Relaxed surfaces of Cd5OS4 (I-4)

Miller indices refer to the conventional cell with roughly a = 8.9 Å, c = 5.6 Å. A slab's termination, or an adsorbate's site, needn't be the most stable one. Unless it was free, the lattice is the bulk crystal's, which may come from another functional.

A (120) slab (30 Cd, 6 O and 24 S atoms), relaxed in r2SCAN+D3(BJ):
60
Lattice="5.6757 0 0 0 20.0688 0 0 0 24.7767" pbc="T T F"
S 2.764 2.038 7.113
S 2.806 6.109 7.053
S 2.805 14.114 7.146
S 2.854 17.888 7.101
Cd 3.93 20.022 7.631
Cd 4.026 4.064 7.684
O 2.956 10.051 7.767
Cd 3.743 11.973 7.802
Cd 3.844 8.167 7.866
Cd 4.201 15.993 7.942
Cd 1.501 6.008 9.207
Cd 1.386 14.26 9.24
Cd 1.382 17.852 9.152
S 0.082 20.028 9.323
Cd 1.668 1.952 9.382
Cd 1.534 10.074 9.38
S 0.059 12.109 9.354
O 0.097 16.057 9.406
S 0.072 3.935 9.463
S 0.059 8.049 9.5
S 2.929 18.026 11.199
Cd 4.152 0.18 11.3
O 2.89 1.999 11.262
S 2.952 14.142 11.283
Cd 4.595 16.094 11.3
S 2.875 6.019 11.373
Cd 4.131 3.823 11.451
S 2.914 9.982 11.535
Cd 4.369 12.053 11.491
Cd 4.462 7.982 11.71
Cd 1.624 2.052 13.066
S 0.077 0.052 13.241
Cd 1.293 6.211 13.326
Cd 1.531 18.05 13.285
S 0.037 4.015 13.404
O 0.052 8.035 13.514
Cd 1.314 9.854 13.477
Cd 1.757 14.009 13.477
S 0.114 15.961 13.494
S 0.091 12.077 13.578
S 2.897 1.985 15.277
S 2.909 6.099 15.314
Cd 4.506 8.082 15.395
O 2.935 14.047 15.371
S 2.897 17.994 15.423
Cd 4.372 20.029 15.397
S 2.92 10.075 15.454
Cd 4.223 15.843 15.537
Cd 4.339 4.026 15.569
Cd 4.22 12.251 15.625
Cd 1.363 14.111 16.834
Cd 1.006 1.868 16.91
Cd 0.905 18.13 16.974
O 0.118 20.052 17.01
Cd 1.189 5.97 17.093
Cd 1.092 10.081 17.146
S 5.642 15.989 17.63
S 5.644 3.925 17.723
S 5.602 7.997 17.664
S 0.016 12.216 17.675

A (312) slab (30 Cd, 6 O and 24 S atoms), relaxed in r2SCAN+D3(BJ) with the first 20 atoms held:
60
Lattice="6.9519 0 0 2.3182 16.3855 0 0 0 24.8503" pbc="T T F"
Cd 2.226 3.97 11.204
Cd 4.634 0.82 11.408
S 4.667 3.338 11.378
S 2.285 6.494 11.439
S 6.892 9.842 11.364
Cd 4.59 10.903 11.432
O 4.635 13.109 11.408
Cd 2.556 13.846 11.357
S 2.379 16.375 11.451
Cd 6.85 7.33 11.64
Cd 5.703 13.801 13.21
S 1.098 3.288 13.371
Cd 5.748 4.349 13.438
O 5.793 6.554 13.415
Cd 3.715 7.292 13.364
Cd 8.111 10.651 13.415
S 8.144 13.169 13.385
S 5.761 16.325 13.446
S 3.537 9.821 13.458
Cd 1.056 0.776 13.647
S 0.161 0.213 7.133
S 4.62 3.328 7.202
S 2.294 6.543 7.159
S 4.839 13.185 7.231
O 6.898 9.758 7.631
Cd 4.857 0.946 7.719
Cd 5.107 10.816 7.719
Cd 2.668 14.231 7.723
Cd 7.207 7.704 7.829
Cd 2.43 4.199 7.93
Cd 5.964 3.975 9.242
Cd 8.094 10.594 9.208
Cd 1.067 1.067 9.347
Cd 3.412 7.297 9.292
O 1.127 3.277 9.402
S 3.508 9.835 9.37
S 8.118 13.114 9.373
S 5.683 16.354 9.419
S 5.795 6.488 9.487
Cd 5.664 13.812 9.554
S 2.285 6.522 15.347
Cd 6.804 7.261 15.283
S 4.642 3.235 15.414
S 4.567 13.133 15.38
O 9.246 16.377 15.421
Cd 4.813 0.696 15.498
S 6.963 9.799 15.498
Cd 2.241 14.164 15.508
Cd 2.242 4.007 15.561
Cd 4.614 10.632 15.636
Cd 1.311 0.85 16.901
Cd 3.662 7.745 17.027
Cd 6.117 14.091 17.047
Cd 1.628 10.905 17.065
Cd 6.019 4.337 17.162
O 3.397 9.809 17.2
S 3.543 0.071 17.604
S 5.827 6.733 17.575
S 1.16 3.185 17.68
S 8.319 13.247 17.708

A (100) slab (15 Cd, 3 O and 12 S atoms), relaxed in r2SCAN+D3(BJ):
30
Lattice="5.6757 0 0 0 8.975 0 0 0 29.0397" pbc="T T F"
S 3.051 1.086 7.967
Cd 1.42 8.409 8.27
S 5.507 6.834 8.933
Cd 1.963 2.632 9.574
Cd 4.293 8.843 9.942
O 2.729 4.409 10.294
Cd 1.465 6.038 10.783
S 5.62 1.824 10.863
Cd 4.136 3.759 11.761
S 2.725 8.065 11.762
S 5.654 5.465 12.749
Cd 1.147 0.795 12.871
S 2.811 2.553 13.603
Cd 4.305 7.392 13.649
O 5.594 0 14.52
Cd 1.482 4.488 14.52
Cd 4.305 1.583 15.391
S 2.811 6.422 15.437
Cd 1.147 8.18 16.169
S 5.654 3.51 16.291
S 2.725 0.91 17.277
Cd 4.136 5.216 17.278
S 5.62 7.151 18.177
Cd 1.465 2.937 18.257
O 2.729 4.566 18.745
Cd 4.293 0.132 19.098
Cd 1.963 6.343 19.466
S 5.507 2.141 20.107
Cd 1.42 0.566 20.769
S 3.051 7.889 21.073

A (130) slab (40 Cd, 8 O and 32 S atoms), relaxed in r2SCAN+D3(BJ) with the first 30 atoms held:
80
Lattice="11.3513 0 0 2.8378 14.1908 0 0 0 25.7326" pbc="T T F"
Cd 7.275 13.96 10.813
Cd 12.951 13.96 10.813
S 2.838 1.701 11.196
S 8.514 1.701 11.196
Cd 4.076 3.865 11.608
Cd 9.752 3.865 11.608
O 2.838 5.676 11.839
O 8.514 5.676 11.839
Cd 4.076 7.488 12.071
Cd 9.752 7.488 12.071
S 2.838 9.652 12.482
S 8.514 9.652 12.482
Cd 4.437 11.584 12.866
Cd 10.113 11.584 12.866
S 2.837 13.548 12.977
S 8.513 13.548 12.977
Cd 1.419 1.419 13.259
Cd 7.095 1.419 13.259
S 5.675 3.481 13.54
S 11.351 3.481 13.54
Cd 1.599 5.445 13.651
Cd 7.275 5.445 13.651
S 5.676 7.377 14.035
S 11.352 7.377 14.035
Cd 6.914 9.541 14.446
Cd 12.59 9.541 14.446
O 5.676 11.353 14.678
O 11.351 11.353 14.678
Cd 6.914 13.164 14.909
Cd 12.59 13.164 14.909
S 2.068 1.788 6.963
S 8.637 1.926 7.027
Cd 10.934 1.18 7.226
S 2.623 6.078 7.694
S 8.255 6.179 7.747
Cd 3.439 3.742 7.85
Cd 9.46 4.091 7.895
S 2.762 10.179 8.127
S 8.38 10.213 8.141
Cd 3.945 8.015 8.427
Cd 9.592 8.101 8.485
Cd 3.835 12.176 9.043
O 2.88 14.104 9.046
Cd 7.035 1.634 9.08
Cd 9.483 12.169 9.082
O 8.674 14.083 9.218
Cd 1.329 1.718 9.362
S 5.505 3.732 9.418
S 11.301 3.889 9.605
Cd 7.152 5.684 9.986
Cd 1.579 5.819 9.982
S 5.706 7.79 10.17
S 11.389 7.838 10.166
Cd 7.141 9.9 10.327
Cd 12.844 9.914 10.306
S 11.409 11.94 10.695
S 5.696 11.959 10.688
S 2.757 1.083 15.359
S 8.437 1.086 15.356
Cd 4.206 3.127 15.62
Cd 9.758 3.211 15.58
S 2.81 5.189 15.834
S 8.371 5.272 15.98
Cd 4.407 7.322 16.071
Cd 9.731 11.253 16.133
Cd 4.129 11.281 16.17
Cd 10.012 7.313 16.256
S 2.754 9.214 16.48
S 8.412 9.215 16.49
Cd 0.677 0.947 16.8
Cd 6.405 1.053 16.882
O 11.207 2.813 17.142
S 2.584 12.927 17.094
S 8.294 13.019 17.075
O 5.638 2.955 17.216
Cd 12.116 4.641 17.299
Cd 6.262 4.942 17.449
Cd 2.507 7.191 18.265
S 11.464 6.739 18.368
S 4.999 6.838 18.477

A (130) slab (40 Cd, 8 O and 32 S atoms), relaxed in r2SCAN+D3(BJ):
80
Lattice="5.6757 0 0 0 28.3816 0 0 0 25.7326" pbc="T T F"
S 5.623 0.583 7.267
S 3.004 14.456 7.269
S 5.629 4.687 7.654
S 2.629 18.708 7.705
Cd 1.687 27.563 7.943
Cd 3.86 16.556 7.986
Cd 1.183 2.656 8.064
Cd 1.065 6.627 8.719
S 5.532 12.56 8.731
O 0.168 8.477 8.827
Cd 3.722 20.525 8.819
O 2.8 22.453 9
Cd 0.904 10.439 9.05
Cd 1.592 14.328 9.261
S 3.212 26.466 9.338
Cd 4.009 23.976 9.538
Cd 4.647 0.207 9.655
S 2.943 2.104 9.739
Cd 4.385 4.24 9.817
S 5.65 16.301 9.764
Cd 1.353 18.364 9.864
S 2.978 6.239 10.286
Cd 4.392 8.36 10.391
S 5.582 20.395 10.464
S 2.912 10.33 10.611
Cd 4.152 12.623 10.771
Cd 1.535 22.229 10.764
S 0.194 24.431 11.004
O 2.791 14.247 11.269
Cd 1.453 26.587 11.35
O 0.183 0.009 11.455
Cd 4.027 16.036 11.693
Cd 1.429 1.803 11.822
S 0.135 3.961 11.937
S 2.732 18.188 12.019
Cd 1.733 5.908 12.465
S 0.166 7.878 12.5
Cd 1.529 10.046 12.656
Cd 4.369 19.993 12.719
S 0.001 12.019 12.839
S 2.839 22.039 12.894
Cd 1.532 14.065 13.014
Cd 4.367 24.012 13.077
S 3.004 26.18 13.232
Cd 4.571 28.15 13.268
S 5.569 15.87 13.713
S 2.973 1.716 13.795
Cd 4.267 3.873 13.911
Cd 1.19 18.022 14.039
O 3.021 5.668 14.278
Cd 4.29 7.471 14.383
O 5.629 19.81 14.463
S 3.032 9.627 14.729
Cd 4.373 11.828 14.969
Cd 1.314 21.435 14.962
S 0.074 23.728 15.121
S 2.744 13.663 15.269
Cd 1.554 25.698 15.341
S 0.14 27.819 15.447
Cd 1.548 1.437 15.916
Cd 4.191 15.694 15.869
S 0.105 3.572 15.994
S 2.812 17.757 15.969
Cd 1.809 5.47 16.078
Cd 1.171 10.082 16.195
S 0.374 7.592 16.395
Cd 4.429 19.73 16.472
O 5.638 11.605 16.733
Cd 3.742 23.619 16.683
Cd 0.884 13.533 16.914
O 3.006 25.581 16.905
S 2.694 21.497 17.002
Cd 3.903 27.431 17.014
Cd 4.021 3.02 17.669
Cd 1.022 17.502 17.746
Cd 4.525 6.495 17.79
S 5.467 15.35 18.027
S 2.791 0.989 18.078
S 2.785 5.093 18.465
S 0.166 19.602 18.463

A (110) slab (20 Cd, 4 O and 16 S atoms), relaxed in r2SCAN+D3(BJ) with the first 14 atoms held:
40
Lattice="6.9519 0 0 2.3182 10.3625 0 0 0 27.0726" pbc="T T F"
Cd 3.567 3.347 11.637
Cd 8.202 8.528 11.637
S 1.126 3.612 12.237
S 5.761 8.793 12.237
Cd 6.997 1.377 12.757
Cd 4.68 6.558 12.757
S 4.695 2.1 13.536
S 2.378 7.281 13.536
Cd 3.476 0 14.207
Cd 1.159 5.181 14.207
S 1.098 0.491 14.877
S 5.733 5.673 14.877
Cd 4.737 3.475 15.656
Cd 2.42 8.656 15.656
S 8.892 10.157 7.437
Cd 1.234 1.712 8.174
S 4.962 8.293 8.345
Cd 7.436 8.385 8.31
S 6.363 3.353 8.369
Cd 5.538 1.076 9.342
Cd 3.995 6.409 9.53
S 3.141 1.599 9.764
S 1.5 6.674 9.836
Cd 6.853 4.714 10.351
Cd 4.254 9.756 10.358
O 6.853 0.046 11.012
O 4.746 5.135 11.088
S 6.964 9.346 16.245
S 2.39 4.496 16.31
Cd 1.503 2.134 16.637
Cd 5.409 7.33 16.85
O 6.228 2.664 17.076
O 3.475 8.148 17.496
Cd 7.092 4.465 17.802
Cd 5.191 0.922 18.034
Cd 8.506 7.83 18.646
S 2.876 1.656 18.684
Cd 3.947 9.963 18.675
S 6.529 6.44 18.996
S 8.707 9.996 19.825

A (110) slab (20 Cd, 4 O and 16 S atoms), relaxed in r2SCAN+D3(BJ):
40
Lattice="5.6757 0 0 0 12.6926 0 0 0 27.0726" pbc="T T F"
S 2.325 0.653 7.68
S 5.582 7.216 7.706
Cd 1.396 8.972 8.096
Cd 4.206 0.08 8.941
S 5.459 3.661 8.908
Cd 1.278 5.56 9.112
S 3.136 10.116 9.165
Cd 1.314 1.792 9.593
Cd 4.199 7.87 9.783
O 5.67 0.047 10.443
O 2.861 6.235 10.412
Cd 1.328 11.056 10.802
Cd 4.154 4.435 10.89
S 0.156 8.843 11.492
S 2.797 2.443 11.592
Cd 4.503 0.654 12.216
Cd 1.722 6.961 12.19
S 0.088 5.11 12.785
S 2.896 11.448 12.769
Cd 4.355 9.507 13.446
Cd 1.517 3.186 13.627
S 0.058 1.244 14.304
S 2.926 7.583 14.287
Cd 4.56 5.731 14.882
Cd 1.665 12.039 14.857
S 5.635 10.25 15.481
S 2.993 3.85 15.581
Cd 1.316 8.258 16.183
Cd 4.166 1.637 16.27
O 2.832 12.646 16.63
O 0.023 6.458 16.66
Cd 1.361 4.822 17.29
Cd 4.152 10.901 17.479
S 0.298 2.576 17.907
Cd 4.116 7.133 17.96
Cd 1.368 12.613 18.132
S 2.621 9.031 18.165
Cd 4.234 3.72 18.976
S 2.745 5.477 19.367
S 5.163 12.04 19.393

A (120) slab (45 Cd, 9 O and 36 S atoms), relaxed in r2SCAN+D3(BJ) with the first 30 atoms held:
90
Lattice="5.6757 0 0 0 20.0688 0 0 0 30.7973" pbc="T T F"
Cd 1.599 2.034 13.211
S 0 4.001 13.318
S 0 0.074 13.379
Cd 1.238 6.202 13.419
O 0 8.028 13.392
Cd 1.238 9.853 13.364
S 0 15.981 13.405
Cd 1.419 18.062 13.392
S 0 12.054 13.466
Cd 1.599 14.021 13.573
Cd 4.437 8.055 15.218
S 2.838 10.021 15.324
S 2.837 1.933 15.412
Cd 4.257 4.014 15.399
S 2.837 6.095 15.386
Cd 4.076 12.222 15.426
O 2.838 14.048 15.399
Cd 4.076 15.874 15.371
S 2.838 18.075 15.473
Cd 4.437 20.042 15.58
Cd 1.599 14.075 17.224
S 0 16.042 17.331
O 0 0 17.406
Cd 1.238 1.826 17.378
S 0 7.953 17.419
Cd 1.419 10.034 17.406
S 0 12.116 17.393
Cd 1.238 18.243 17.433
S 0 4.027 17.48
Cd 1.599 5.993 17.587
S 2.701 6.096 7.034
S 2.697 14.135 7.131
S 2.657 2.02 7.197
S 2.76 17.922 7.161
Cd 3.931 4.063 7.674
O 2.854 10.063 7.673
Cd 3.647 11.981 7.726
Cd 3.858 20.034 7.743
Cd 3.738 8.178 7.781
Cd 4.116 15.998 7.91
Cd 1.43 6.012 9.213
Cd 1.303 14.271 9.245
Cd 1.295 17.864 9.218
Cd 1.436 10.092 9.296
S 5.635 12.127 9.278
S 5.662 3.945 9.441
S 5.652 8.056 9.392
O 0.001 16.065 9.386
Cd 1.578 1.957 9.479
S 5.666 20.034 9.45
Cd 4.445 16.098 11.237
S 2.804 14.152 11.329
S 2.812 18.05 11.281
Cd 4.064 0.177 11.43
O 2.806 1.996 11.355
Cd 4.037 3.831 11.408
S 2.778 6.023 11.397
S 2.844 9.975 11.429
Cd 4.246 12.08 11.396
Cd 4.398 7.969 11.595
Cd 4.398 0.058 19.202
S 2.778 2.005 19.4
Cd 4.037 4.197 19.389
O 2.806 6.031 19.443
Cd 4.064 7.85 19.367
Cd 4.246 16.016 19.401
S 2.844 18.121 19.368
S 2.812 10.046 19.516
S 2.804 13.945 19.469
Cd 4.445 11.999 19.56
Cd 1.578 6.071 21.318
S 5.666 8.062 21.347
S 5.662 4.082 21.356
O 0.001 12.032 21.411
S 5.652 20.04 21.406
S 5.635 15.97 21.519
Cd 1.436 18.004 21.501
Cd 1.43 2.015 21.584
Cd 1.295 10.232 21.579
Cd 1.303 13.825 21.552
Cd 4.116 12.099 22.888
Cd 3.738 19.919 23.016
Cd 3.931 3.964 23.124
Cd 3.858 8.062 23.054
Cd 3.647 16.115 23.071
O 2.854 18.034 23.124
S 2.657 6.007 23.6
S 2.76 10.174 23.636
S 2.697 13.961 23.666
S 2.701 1.932 23.764

A (312) slab (45 Cd, 9 O and 36 S atoms), relaxed in r2SCAN+D3(BJ) with the first 30 atoms held:
90
Lattice="6.9519 0 0 2.3182 16.3855 0 0 0 30.8706" pbc="T T F"
Cd 5.703 13.801 13.21
S 1.098 3.288 13.371
Cd 5.748 4.349 13.438
O 5.793 6.554 13.415
Cd 3.715 7.292 13.364
Cd 8.111 10.651 13.415
S 8.144 13.169 13.385
S 5.761 16.325 13.446
S 3.537 9.821 13.458
Cd 1.056 0.776 13.647
Cd 6.861 7.247 15.217
O 0 0 15.422
Cd 4.873 0.737 15.371
Cd 2.318 4.096 15.422
S 2.35 6.615 15.391
S 4.575 13.119 15.378
Cd 2.273 14.18 15.445
S 4.696 3.266 15.465
S 6.92 9.771 15.453
Cd 4.533 10.607 15.653
Cd 1.068 0.693 17.224
S 3.509 0.061 17.398
S 5.733 6.564 17.384
O 3.477 9.831 17.428
Cd 8.35 10.568 17.378
Cd 5.794 13.927 17.428
S 1.126 3.217 17.459
Cd 3.431 7.625 17.452
S 8.172 13.097 17.472
Cd 5.691 4.053 17.66
S 0.205 0.23 7.115
S 2.321 6.561 7.14
S 4.662 3.342 7.187
S 4.879 13.207 7.227
O 6.936 9.788 7.644
Cd 4.911 0.965 7.74
Cd 5.141 10.843 7.733
Cd 2.71 14.254 7.738
Cd 7.247 7.733 7.83
Cd 2.484 4.225 7.931
Cd 6.017 4.002 9.211
Cd 8.131 10.638 9.209
Cd 1.145 1.099 9.304
Cd 3.448 7.318 9.263
O 1.174 3.308 9.4
S 3.538 9.85 9.372
S 8.168 13.15 9.398
S 5.826 6.511 9.479
Cd 5.71 13.839 9.545
S 5.746 16.383 9.45
Cd 2.226 3.986 11.242
S 4.688 3.365 11.334
S 0.108 0.036 11.404
S 2.297 6.521 11.404
S 6.925 9.866 11.363
Cd 4.613 10.892 11.445
O 4.67 13.108 11.377
Cd 2.597 13.884 11.408
Cd 4.675 0.857 11.477
Cd 6.852 7.344 11.647
Cd 4.587 10.576 19.178
S 6.935 0.035 19.444
Cd 4.626 1.088 19.417
Cd 2.55 3.981 19.39
Cd 6.989 7.377 19.401
S 7.022 9.911 19.443
O 4.651 3.3 19.467
S 2.404 6.521 19.454
S 4.645 13.089 19.52
Cd 2.226 13.904 19.617
Cd 5.67 4.007 21.326
S 1.148 3.26 21.398
S 3.455 9.88 21.362
O 8.145 13.132 21.435
S 5.855 16.382 21.431
S 5.834 6.543 21.49
Cd 8.093 10.92 21.547
Cd 1.139 0.749 21.634
Cd 3.484 7.382 21.616
Cd 6.042 13.848 21.56
Cd 2.535 13.98 22.914
Cd 4.998 10.828 23.036
Cd 2.545 4.501 23.052
Cd 7.449 7.654 23.061
Cd 4.909 1.085 23.189
O 2.273 6.565 23.187
S 4.7 3.48 23.617
S 4.753 13.188 23.637
S 7.195 9.988 23.728
S 2.354 16.303 23.733
